Relaxed structures: amorphous SiO2/HfO2 with an oxide layer of 50% Sr and 50% U

Each slab has the added oxide between SiO2 below and HfO2 above. Learned potentials melted, quenched and relaxed it. DFT then relaxed only its middle, for up to 12 steps.

A slab (Hf24O112Si24Sr4U4), relaxed in r2SCAN:
168
Lattice="10.5 0 0 0 10.5 0 0 0 30" pbc="T T F"
O 1.498 8.148 5.359
O 4.139 8.991 5.489
O 9.318 9.075 5.461
O 6.758 9.815 5.729
O 3.448 6.298 5.779
Si 2.994 7.885 5.962
Si 0.307 8.926 6.15
O 0.81 10.486 6.253
Si 5.265 9.789 6.415
Si 8.231 9.89 6.387
O 5.073 0.924 6.589
O 8.931 0.849 6.779
O 4.364 3.748 6.82
O 0.397 2.699 7.031
Si 3.603 5.219 7.04
Si 0.012 1.104 7.142
Si 4.455 2.186 7.426
O 2.082 4.79 7.47
O 2.952 1.601 7.625
O 2.825 8.132 7.57
O 10.45 8.149 7.569
O 5.263 8.869 7.792
O 8.076 9.159 7.82
Si 1.056 3.74 8.14
O 4.382 6.175 8.148
O 8.307 6.559 8.24
Si 4.171 7.804 8.428
Si 9.045 8.014 8.398
O 0.596 0.721 8.64
O 5.297 2.321 8.825
O 6.665 4.502 8.94
O 10.365 4.466 8.947
Si 2.056 1.378 8.958
O 1.793 2.94 9.354
Si 7.615 5.705 9.481
Si 6.009 3.331 9.841
O 4.08 8.185 9.975
O 9.075 8.377 9.971
O 2.697 0.613 10.199
Si 10.002 4.218 10.525
O 6.719 6.666 10.454
O 6.447 9.411 10.472
O 7.065 2.382 10.608
O 8.661 5.129 10.602
O 9.619 2.666 10.846
O 5.049 4.16 10.823
Si 8.029 9.213 10.89
O 8.62 0.194 11.024
Si 4.998 8.94 11.062
Si 8.359 1.758 11.312
O 0.483 4.64 11.737
Si 3.163 0.806 11.765
O 4.158 2.062 11.835
O 4.202 10.035 11.905
Si 6.726 7.049 12.035
Si 4.381 3.597 12.204
O 7.913 8.206 12.22
O 5.33 7.867 12.262
O 3.027 4.429 12.418
O 1.778 6.7 12.748
O 2.074 0.897 12.899
O 8.214 1.877 12.918
Si 1.636 5.11 12.854
O 6.77 5.901 13.099
O 5.53 3.722 13.326
O 0.161 8.694 13.283
O 6.279 0.273 13.8
Si 1.474 7.895 13.818
O 2.889 8.658 13.937
Sr 9.362 3.828 13.997
Si 7.672 0.952 14.189
O 1.112 4.725 14.328
Si 6.074 4.946 14.254
O 9.141 6.387 14.281
U 4.887 9.211 14.491
O 8.767 10.256 14.492
U 9.048 8.201 14.615
O 3.414 2.933 14.761
O 0.297 2.041 14.936
O 6.691 8.333 14.915
U 2.134 1.473 15.106
O 4.85 5.504 15.129
O 3.995 0.346 15.204
O 7.313 4.54 15.176
O 0.89 7.416 15.286
O 7.828 1.922 15.444
O 1.379 10.422 15.951
O 4.405 8.381 16.134
Hf 3.899 4.17 16.365
O 9.65 4.422 16.459
U 0.786 5.345 16.608
O 9.116 8.402 16.605
O 2.573 5.933 16.683
Sr 9.635 0.443 16.843
O 1.971 3.389 16.776
O 5.51 3.22 16.855
Hf 7.388 3.37 16.885
Sr 2.21 8.566 17.289
Sr 6.259 8.303 17.692
O 8.258 1.957 18.044
O 0.447 6.821 18.234
O 3.58 1.571 18.276
O 3.751 4.346 18.463
O 7.942 4.386 18.607
O 0.529 1.773 18.66
O 0.465 9.598 18.673
O 7.964 9.755 18.65
O 0.618 4.363 18.771
O 4.151 9.386 18.772
Hf 2.254 2.892 18.93
O 7.784 7.039 18.864
Hf 9.412 8.253 19.037
Hf 9.471 3.016 19.213
O 5.186 6.782 19.535
Hf 4.138 0.635 19.929
O 5.95 1.427 20.027
Hf 4.213 5.175 20.185
Hf 7.772 5.607 20.207
Hf 0.812 5.8 20.238
O 2.637 6.749 20.197
Hf 0.639 0.327 20.251
Hf 7.577 0.358 20.256
Hf 4.092 8.228 20.36
O 9.298 1.52 20.515
O 2.351 1.562 20.489
O 9.63 6.838 20.518
O 2.375 4.227 20.707
O 6.018 4.508 20.746
O 9.403 4.348 20.766
O 5.827 9.389 20.786
O 2.486 9.514 20.771
O 9.447 9.493 20.765
O 0.68 0.284 22.398
O 4.165 0.277 22.392
O 7.685 0.279 22.398
O 0.682 5.533 22.393
O 4.182 5.529 22.396
O 7.663 5.532 22.398
O 0.676 3.01 22.595
O 4.175 3 22.579
O 7.67 3.006 22.585
O 0.68 8.256 22.585
O 4.179 8.252 22.587
O 7.682 8.256 22.595
Hf 2.428 4.123 22.876
Hf 5.92 4.125 22.88
Hf 9.423 4.121 22.878
Hf 2.429 9.374 22.878
Hf 5.928 9.367 22.877
Hf 9.432 9.375 22.884
Hf 0.677 1.537 23.982
Hf 4.173 1.536 23.974
Hf 7.673 1.539 23.976
Hf 0.68 6.79 23.976
Hf 4.178 6.786 23.98
Hf 7.677 6.785 23.982
O 5.923 0.245 24.34
O 2.43 5.496 24.348
O 9.425 5.496 24.344
O 2.424 0.245 24.354
O 9.43 0.247 24.355
O 2.43 2.688 24.404
O 5.92 2.686 24.404
O 9.419 2.686 24.404
O 5.923 5.494 24.358
O 2.428 7.938 24.406
O 5.927 7.936 24.407
O 9.433 7.936 24.407

A slab (Hf24O112Si24Sr4U4), relaxed in r2SCAN:
168
Lattice="10.5 0 0 0 10.5 0 0 0 30" pbc="T T F"
O 9.98 6.447 5.226
O 8.835 9.25 5.247
O 1.002 4.284 5.573
O 8.344 1.584 5.654
Si 9.176 7.733 5.865
O 4.013 0.08 6.028
O 3.7 4.014 5.99
O 8.813 4.104 5.968
O 5.351 8.254 6.021
O 2.123 1.965 6.093
Si 10.143 5.045 6.067
O 7.734 7.048 6.057
Si 8.335 0.041 6.176
O 6.27 3.27 6.238
Si 2.203 3.553 6.398
Si 7.845 2.907 6.489
O 1.362 9.98 6.452
O 6.756 10.362 6.515
O 5.545 5.747 6.608
Si 5.262 9.753 6.644
Si 2.582 0.539 6.68
Si 6.294 7.138 6.738
Si 5.084 4.227 6.806
O 10.095 8.07 7.162
O 9.394 0.018 7.431
Si 0.196 9.522 7.517
O 10.331 5.324 7.669
O 1.98 3.914 7.986
O 7.871 2.614 8.104
O 4.989 9.603 8.231
O 2.798 0.661 8.28
O 6.611 7.559 8.285
O 4.756 4.007 8.376
Si 0.583 4.335 8.716
O 10.26 2.956 8.889
O 0.914 9.46 8.966
Si 6.129 8.854 9.144
Si 8.762 2.803 9.413
O 7.424 9.788 9.414
Si 2.086 10.431 9.602
Si 4.73 3.946 10.005
O 0.862 5.129 10.05
O 8.737 1.473 10.288
O 8.32 4.099 10.251
O 5.186 2.43 10.466
O 3.349 9.886 10.453
O 5.55 8.505 10.609
Si 8.027 0.098 10.67
O 3.3 4.289 10.727
O 5.854 4.937 10.665
O 1.125 0.521 10.807
Si 1.774 4.657 11.294
Si 7.262 4.551 11.425
O 9.187 9.689 11.363
Si 4.263 9.003 11.456
O 6.778 0.543 11.622
Si 5.968 1.94 11.816
O 3.453 7.687 11.843
Si 0.242 10.086 11.836
O 0.946 8.603 12.036
O 6.973 3.135 12.246
O 1.168 3.515 12.204
O 1.755 5.962 12.238
O 7.917 5.558 12.445
Si 2.036 7.495 12.57
O 4.665 9.68 12.87
O 4.859 1.717 12.971
O 0.019 0.353 13.212
Sr 8.431 7.643 13.572
Sr 2.914 3.175 13.796
Sr 9.651 3.987 13.826
Si 4.335 0.416 13.876
O 2.739 0.647 13.974
O 2.154 7.597 14.18
O 10.311 6.333 14.333
O 6.85 8.959 14.879
Hf 0.955 0.376 14.975
O 0.951 2.455 15.011
Si 0.788 7.351 15.074
O 7.849 2.438 15.195
O 0.109 8.882 15.185
O 4.966 3.392 15.254
O 4.938 0.575 15.357
O 2.676 4.609 16.04
O 7.93 6.969 16.08
U 6.598 2.024 16.471
O 9.878 4.052 16.499
O 2.192 9.951 16.464
O 1.078 7.079 16.645
O 10.395 0.76 16.71
U 4.484 4.601 16.737
U 6.922 8.484 16.721
O 7.56 0.303 17.031
U 0.883 3.096 17.071
O 5.193 6.516 17.13
O 6.313 4.218 17.198
Hf 3.75 0.252 17.414
O 2.533 2.166 17.432
Hf 0.529 8.95 17.399
O 5.244 9.38 17.415
O 9.074 8.966 17.588
O 5.093 1.896 17.675
Sr 9.182 5.972 18.065
Hf 9.141 0.667 18.435
O 7.732 2.253 18.633
O 0.938 4.67 18.677
O 10.455 2.287 18.843
O 7.039 7.67 18.838
O 3.789 4.892 18.944
O 0.435 7.483 19.037
O 0.469 10.101 19.09
Hf 5.439 6.452 19.235
O 3.65 7.505 19.188
O 3.221 10.317 19.214
Hf 2.05 6.277 19.498
O 6.278 4.922 20.01
O 9.012 4.604 20.069
O 8.685 10.113 20.137
Hf 7.396 3.302 20.375
Hf 0.158 3.56 20.46
Hf 0.022 8.803 20.544
Hf 3.906 9.041 20.534
O 5.628 10.01 20.515
Hf 3.632 3.532 20.623
Hf 7.212 8.871 20.58
O 2.08 2.396 20.927
O 5.398 2.577 20.968
O 2.059 5.008 20.972
O 5.474 7.511 21.01
O 8.949 7.675 21.049
O 1.934 7.894 21.02
O 9.082 2.308 21.093
O 0.237 3.585 22.653
O 3.735 3.584 22.657
O 7.24 3.588 22.659
O 0.241 8.835 22.666
O 3.75 8.838 22.664
O 7.246 8.839 22.669
O 0.242 1.061 22.847
O 3.741 1.062 22.854
O 7.242 1.065 22.86
O 0.242 6.314 22.852
O 3.741 6.314 22.851
O 7.241 6.315 22.858
Hf 1.99 2.179 23.138
Hf 5.49 2.18 23.145
Hf 8.993 2.18 23.141
Hf 1.992 7.43 23.146
Hf 5.493 7.431 23.151
Hf 8.993 7.434 23.151
Hf 0.239 4.843 24.236
Hf 3.738 4.844 24.238
Hf 7.24 4.845 24.243
Hf 0.244 10.098 24.244
Hf 3.743 10.096 24.245
Hf 7.243 10.097 24.25
O 1.988 3.554 24.607
O 5.489 3.554 24.612
O 8.99 3.556 24.61
O 1.995 8.805 24.615
O 5.493 8.807 24.62
O 8.993 8.806 24.623
O 1.99 0.748 24.669
O 5.49 0.747 24.674
O 8.996 0.748 24.671
O 1.99 5.994 24.667
O 5.487 5.994 24.674
O 8.992 5.995 24.671

A slab (Hf24O112Si24Sr4U4), relaxed in r2SCAN:
168
Lattice="10.5 0 0 0 10.5 0 0 0 30" pbc="T T F"
O 6.786 10.088 5.327
O 9.535 0.22 5.533
O 4.285 0.281 5.521
O 1.712 0.873 5.456
O 4.627 8.132 5.587
O 4.343 5.45 5.834
O 7.779 2.079 5.887
O 3.583 2.873 5.879
O 2.183 6.984 5.902
Si 5.308 9.598 5.938
Si 8.001 0.454 6.065
Si 3.167 1.306 6.088
O 9.868 6.897 6.212
Si 0.483 0.132 6.267
Si 3.774 6.914 6.298
O 8.024 4.979 6.478
O 0.832 9.074 6.541
Si 4.42 4.039 6.662
Si 0.841 7.464 6.69
Si 7.532 3.424 6.811
O 5.934 3.531 6.869
Si 8.569 6.41 7.101
O 7.524 7.674 7.343
O 5.565 9.463 7.535
O 7.997 10.326 7.594
O 0.487 0.898 7.714
O 3.092 1.121 7.693
O 3.866 6.94 7.943
Si 7.041 9.083 8.097
O 8.294 2.97 8.162
O 3.903 4.361 8.176
O 1.005 6.893 8.214
O 9.058 6.115 8.611
Si 1.804 0.98 8.659
O 0.492 4.478 8.975
Si 3.947 5.738 9.049
Si 0.042 6.023 9.16
O 2.027 2.399 9.487
O 6.933 8.997 9.686
O 2.069 10.293 9.714
Si 7.925 2.834 9.776
Si 1.659 3.942 9.949
O 6.456 3.406 9.975
O 2.706 5.177 10.04
O 5.157 6.105 9.956
Sr 4.676 1.904 10.214
O 7.92 1.29 10.372
O 4.371 9.296 10.413
O 10.489 6.649 10.631
O 9.033 3.565 10.759
Si 5.908 9.11 10.943
Si 2.834 9.442 10.898
O 2.172 7.999 11.126
O 1.051 3.743 11.419
O 10.445 9.171 11.64
O 6.11 0.083 11.669
Sr 6.05 5.048 11.713
Si 0.658 7.69 11.662
O 10.346 1.458 11.783
Si 7.461 1.001 11.949
Si 10.14 3.086 11.871
O 6.252 7.922 11.953
O 4.268 3.213 12.101
O 2.798 10.289 12.274
Si 10.112 0.013 12.5
O 8.495 10.443 12.728
O 7.226 2.321 12.778
O 0.571 6.973 13.084
Si 3.429 3.177 13.442
O 9.915 3.701 13.353
O 2.453 4.543 13.468
O 7.86 6.251 13.512
O 2.411 1.917 13.642
Si 2.248 0.303 13.742
O 0.61 0.006 13.799
U 6.958 7.813 14.025
O 5.206 6.148 14.176
U 0.838 5.246 14.352
O 5.396 8.776 14.427
Sr 7.751 3.79 14.623
O 4.282 3.28 14.828
O 2.967 10.127 14.997
O 2.249 6.639 15.175
O 9.9 5.63 15.381
O 7.894 8.852 15.459
U 4.193 7.027 15.59
O 1.635 4.052 16.084
O 8.737 2.522 16.389
O 6.092 7.268 16.55
O 2.5 1.518 16.784
U 3.368 3.368 16.791
O 3.52 8.182 16.913
O 4.391 5.293 16.997
Hf 3.579 10.236 17.023
Sr 0.011 0.959 17.194
O 7.438 4.744 17.243
O 5.647 10.159 17.201
O 4.985 2.458 17.47
Hf 7.361 8.856 17.451
O 9.459 9.099 17.548
Si 8.331 3.453 17.62
O 1.804 9.69 18.084
Hf 5.953 5.918 18.364
Hf 0.455 8.131 18.428
O 9.727 3.611 18.584
O 10.013 6.353 18.599
O 2.431 3.578 18.737
O 7.535 7.231 18.708
Hf 5.92 1.175 18.821
O 7.442 2.706 18.782
O 2.01 6.663 18.864
O 7.545 10.369 18.904
O 3.913 0.324 18.991
O 4.917 7.461 19.157
Hf 0.892 4.971 19.274
O 0.178 0.484 19.72
O 4.748 5.001 19.768
Hf 2.209 10.471 20.047
O 10.205 8.408 20.207
Hf 3.479 6.833 20.281
Hf 8.793 6.83 20.334
O 5.247 2.146 20.361
Hf 3.713 3.337 20.449
Hf 8.646 3.463 20.437
Hf 8.932 10.231 20.432
O 7.54 5.113 20.699
O 10.115 4.965 20.763
O 2.508 8.619 20.811
O 8.088 1.562 20.944
O 2.394 1.765 20.897
O 2.356 5.067 20.877
O 7.812 8.557 20.952
O 3.647 3.361 22.527
O 8.898 3.357 22.523
O 3.647 6.859 22.526
O 8.896 6.856 22.524
O 3.647 10.358 22.526
O 8.896 10.355 22.524
O 1.119 3.357 22.722
O 6.369 3.356 22.721
O 1.119 6.859 22.721
O 6.368 6.856 22.719
O 1.119 10.359 22.722
O 6.368 10.357 22.719
Hf 2.231 1.608 23.01
Hf 7.481 1.607 23.006
Hf 2.232 5.11 23.01
Hf 7.482 5.106 23.006
Hf 2.233 8.609 23.009
Hf 7.481 8.607 23.007
Hf 4.896 3.357 24.111
Hf 10.144 3.356 24.11
Hf 4.895 6.856 24.11
Hf 10.144 6.856 24.109
Hf 4.895 10.356 24.111
Hf 10.145 10.355 24.11
O 0.79 1.606 24.534
O 3.598 1.61 24.484
O 6.04 1.606 24.532
O 8.847 1.609 24.481
O 0.788 5.107 24.532
O 3.598 5.113 24.486
O 6.04 5.106 24.532
O 8.848 5.108 24.482
O 0.79 8.607 24.534
O 3.598 8.609 24.485
O 6.041 8.606 24.53
O 8.847 8.607 24.482

A slab (Hf24O112Si24Sr4U4), relaxed in r2SCAN:
168
Lattice="10.5 0 0 0 10.5 0 0 0 30" pbc="T T F"
O 7.659 10.104 5.446
O 9.969 1.146 5.543
O 10.209 9.089 5.455
O 5.078 9.391 5.52
O 5.818 1.536 5.56
O 4.571 6.675 5.636
O 2.568 8.235 5.656
O 1.618 2.688 5.806
Si 6.171 0 6.021
O 4.926 4.071 6.007
O 2.42 5.132 6.047
Si 9.177 10.267 5.976
Si 4.148 8.184 6.11
O 7.561 3.459 6.195
Si 1.2 8.951 6.17
O 1.77 10.483 6.181
Si 0.911 1.338 6.312
Si 6.017 2.934 6.399
Si 4.015 5.354 6.425
Si 1.333 4.062 6.64
O 10.188 4.301 6.647
Si 8.727 3.839 7.284
O 0.701 8.116 7.474
O 9.097 10.41 7.616
O 6.209 0.022 7.651
O 4.386 8.223 7.732
O 0.667 1.459 7.911
O 5.759 2.565 7.97
O 4.184 5.686 8.033
O 8.077 5.046 8.145
O 1.819 3.884 8.162
O 8.884 2.545 8.258
Si 9.695 1.157 8.502
Si 5.887 1.155 8.761
Si 4.749 7.035 8.793
O 6.361 6.863 9.003
Si 0.97 7.788 9.008
O 0.994 6.199 9.092
O 4.34 0.868 9.229
Si 1.58 4.757 9.513
Si 7.347 5.652 9.454
O 10.086 8.338 9.676
O 2.124 8.645 9.717
O 9.823 0.578 9.994
O 6.781 1.041 10.115
O 6.394 4.555 10.214
O 4.288 7.339 10.317
O 2.876 5.203 10.398
O 0.584 3.939 10.494
O 8.486 6.056 10.546
Si 3.654 1.323 10.603
O 3.18 2.83 10.644
Si 9.781 9.584 10.634
O 2.345 0.475 10.936
Si 2.05 9.421 11.132
O 8.308 9.393 11.228
Si 3.283 4.158 11.554
Si 6.358 1.272 11.698
O 0.526 9.482 11.741
O 4.747 1.148 11.771
Si 6.304 4.195 11.797
Si 4.263 7.639 11.923
O 6.9 2.732 12.06
Si 0.488 3.766 12.133
O 4.741 4.182 12.239
Si 8.656 5.828 12.16
O 3.118 8.811 12.154
O 5.723 8.193 12.357
O 9.917 4.918 12.572
O 7.212 5.219 12.638
O 0.151 2.364 12.715
O 2.071 4.201 12.67
O 3.807 6.458 12.911
O 8.832 7.225 12.928
O 6.724 0.342 12.961
U 7.585 8.906 13.082
Sr 0.867 0.576 13.915
O 9.11 9.897 13.978
O 3.264 1.536 14.24
O 1.304 6.403 14.643
U 2.986 5.579 14.775
O 7.231 8.473 14.967
U 4.746 1.01 15.204
O 6.04 2.655 15.389
O 7.575 4.962 15.631
O 3.479 7.392 15.732
O 0.524 9.208 15.686
O 2.005 4.229 15.878
Hf 9.045 9.253 15.956
O 6.018 0.038 16.054
O 4.418 4.92 16.106
O 3.398 9.99 16.413
Sr 10.101 5.294 16.473
Hf 1.972 8.349 16.678
Sr 5.584 7.988 16.764
O 3.897 2.066 16.905
U 6.682 3.976 16.936
O 8.757 0.314 17.009
O 8.794 7.62 17.059
O 1.282 6.774 17.634
Hf 3.106 3.862 17.684
O 1.295 1.579 17.818
O 8.406 4.003 17.829
Hf 2.956 0.618 18.09
O 1.105 4.136 18.255
O 6.634 6.159 18.299
O 6.653 2.015 18.371
O 1.802 9.387 18.419
O 5.117 3.996 18.492
O 6.858 9.26 18.559
Hf 8.068 0.607 18.837
Hf 8.198 7.509 18.953
O 3.282 5.422 19.204
O 4.532 7.765 19.212
O 3.208 2.521 19.361
O 9.653 6.247 19.392
O 4.4 0.308 19.484
O 9.473 1.862 19.53
Hf 1.266 5.857 19.49
O 9.255 9.29 19.479
Hf 0.917 2.387 19.596
Hf 5.239 5.861 19.77
Hf 5.305 2.302 19.89
Hf 5.515 9.241 20.062
Hf 0.618 9.326 20.074
Sr 8.827 4.157 20.311
O 1.426 0.588 20.52
O 6.685 0.634 20.552
O 1.032 4.144 20.642
O 6.355 4.072 20.586
O 6.725 7.473 20.572
O 1.431 7.603 20.567
O 0.021 2.327 22.204
O 5.272 2.329 22.208
O 0.027 5.83 22.206
O 5.275 5.828 22.207
O 0.024 9.332 22.206
O 5.275 9.331 22.208
O 2.55 2.329 22.406
O 7.801 2.328 22.403
O 2.554 5.827 22.404
O 7.803 5.828 22.401
O 2.553 9.329 22.404
O 7.802 9.329 22.41
Hf 1.439 0.578 22.689
Hf 6.69 0.578 22.693
Hf 1.44 4.078 22.691
Hf 6.689 4.078 22.69
Hf 1.441 7.578 22.69
Hf 6.691 7.578 22.692
Hf 4.025 2.328 23.795
Hf 9.276 2.327 23.791
Hf 4.027 5.827 23.794
Hf 9.276 5.827 23.791
Hf 4.027 9.328 23.793
Hf 9.279 9.327 23.795
O 0.075 0.579 24.163
O 2.881 0.579 24.217
O 5.323 0.58 24.166
O 8.133 0.58 24.219
O 0.072 4.078 24.161
O 2.88 4.079 24.219
O 5.322 4.077 24.164
O 8.131 4.078 24.214
O 0.074 7.58 24.162
O 2.883 7.579 24.216
O 5.324 7.576 24.164
O 8.133 7.575 24.218

A slab (Hf24O112Si24Sr4U4), relaxed in r2SCAN:
168
Lattice="10.5 0 0 0 10.5 0 0 0 31" pbc="T T F"
O 7.376 3.233 5.499
O 6.539 0.26 5.907
Si 7.037 1.801 6.284
O 9.09 5.178 6.399
Si 7.638 4.477 6.54
O 6.461 5.6 6.453
O 8.537 1.467 6.812
O 4.227 7.091 6.913
O 10.352 9.984 6.869
O 5.668 2.308 7.024
O 6.605 8.215 6.972
O 0.634 2.072 7.092
O 10.481 7.232 7.127
Si 6.073 9.755 7.124
Si 5.798 6.813 7.282
O 4.453 9.65 7.261
Si 9.944 0.983 7.399
O 2.06 8.692 7.394
O 3.15 3.108 7.489
O 0.946 4.693 7.501
Si 10.15 5.696 7.525
Si 0.469 8.68 7.644
Si 3.575 8.362 7.731
Si 1.544 3.213 7.83
O 7.687 3.846 8.038
Si 4.573 2.698 8.15
O 6.627 10.364 8.54
O 5.784 6.479 8.889
O 9.738 0.863 8.999
O 9.519 5.755 9.018
O 4.537 1.378 9.106
O 5.279 3.87 9.065
O 0.088 8.867 9.226
O 3.736 7.984 9.32
O 1.504 2.949 9.418
Si 6.876 3.673 9.422
Si 5.978 0.838 9.671
O 6.976 2.107 9.887
Si 4.864 7.027 10.072
Si 10.269 10.279 10.075
O 7.523 4.65 10.475
Si 8.755 5.718 10.452
O 1.167 0.504 10.651
Si 1.52 2.139 10.832
O 4.166 5.819 10.825
O 8.125 7.152 10.797
O 5.761 0.096 11.066
O 5.643 7.949 11.124
O 9.24 10.127 11.291
O 1.849 5.081 11.37
O 2.981 2.146 11.547
O 9.745 5.217 11.592
O 0.471 2.888 11.812
Sr 2.863 9.107 11.89
Si 7.001 7.435 11.973
Si 3.222 5.544 12.109
Si 0.551 4.498 12.169
Si 5.897 0.724 12.559
O 5.393 2.262 12.573
O 0.706 8.002 12.71
Si 3.841 2.69 12.847
O 7.547 8.735 12.767
Si 8.54 9.99 12.773
O 6.642 6.231 12.887
O 3.795 4.29 12.981
O 3.072 6.863 13.021
O 7.442 0.73 13.056
O 4.797 10.346 13.387
O 0.784 4.867 13.698
O 9.581 10.009 13.967
O 2.294 10.005 14.085
O 3.337 1.895 14.157
U 1.106 7.142 14.334
Si 3.636 0.311 14.512
O 9.932 6.733 15.039
O 0.121 1.922 15.053
Sr 6.207 5.575 15.061
U 0.414 0.129 15.573
O 5.377 3.351 15.732
Sr 7.584 2.014 15.829
O 2.007 6.187 15.855
O 4.138 0.006 15.956
Sr 0.121 4.349 16.003
O 0.831 8.799 16.216
O 8.164 4.649 16.302
O 9.278 0.488 16.855
O 5.098 6.481 16.996
Si 4.741 3.272 17.185
O 1.269 0.45 17.422
O 3.379 4.249 17.444
O 6.234 1.244 17.526
Hf 3.19 6.31 17.59
O 3.852 1.984 17.761
O 0.716 2.895 17.892
O 3.533 8.402 17.866
Hf 4.62 10.425 17.937
O 6.138 9.158 17.979
Hf 7.827 4.643 18.21
O 8.469 2.729 18.315
O 5.875 3.718 18.317
Hf 1.617 9.014 18.455
Hf 10.021 1.218 18.597
O 1.503 6.941 18.687
Hf 5.593 7.503 18.786
U 2.337 2.898 19.086
Hf 6.78 1.883 19.328
O 9.311 5.267 19.338
O 6.95 6.154 19.34
O 2.854 10.399 19.325
O 4.102 6.037 19.442
O 0.085 9.89 19.517
O 5.273 0.696 19.814
O 8.385 0.736 19.781
O 1.692 4.58 19.781
O 1.062 1.724 20.126
O 3.913 3.338 20.551
O 5.169 8.322 20.572
O 6.598 3.5 20.722
O 8.547 8.131 20.728
O 1.871 8.426 20.743
Hf 1.744 6.433 20.752
Hf 8.604 6.22 20.916
U 5.135 4.813 21.096
Hf 1.631 10.363 21.171
Hf 8.7 9.969 21.325
Hf 5.085 10.027 21.417
O 10.497 6.193 21.708
O 3.427 5.851 21.845
O 6.907 0.277 21.866
O 10.342 0.384 21.938
O 3.376 0.502 21.898
O 6.739 5.912 21.859
O 1.633 4.559 23.516
O 5.127 4.56 23.515
O 8.63 4.564 23.51
O 1.627 9.81 23.513
O 5.136 9.811 23.511
O 8.626 9.812 23.513
O 1.629 1.835 23.713
O 5.132 1.835 23.707
O 8.63 1.84 23.698
O 1.632 7.085 23.709
O 5.13 7.087 23.705
O 8.629 7.088 23.706
Hf 3.379 0.723 23.996
Hf 6.882 0.72 23.995
Hf 10.377 0.722 23.997
Hf 3.38 5.97 24.001
Hf 6.879 5.972 23.996
Hf 10.379 5.973 23.996
Hf 1.63 3.308 25.1
Hf 5.132 3.305 25.098
Hf 8.63 3.306 25.092
Hf 1.63 8.556 25.096
Hf 5.131 8.556 25.096
Hf 8.629 8.557 25.097
O 3.381 2.157 25.524
O 6.884 2.155 25.521
O 10.375 2.159 25.523
O 3.379 4.598 25.474
O 6.878 4.597 25.466
O 10.378 4.6 25.468
O 3.381 7.409 25.524
O 6.878 7.406 25.523
O 10.38 7.408 25.522
O 3.38 9.849 25.465
O 6.879 9.849 25.471
O 10.375 9.85 25.468
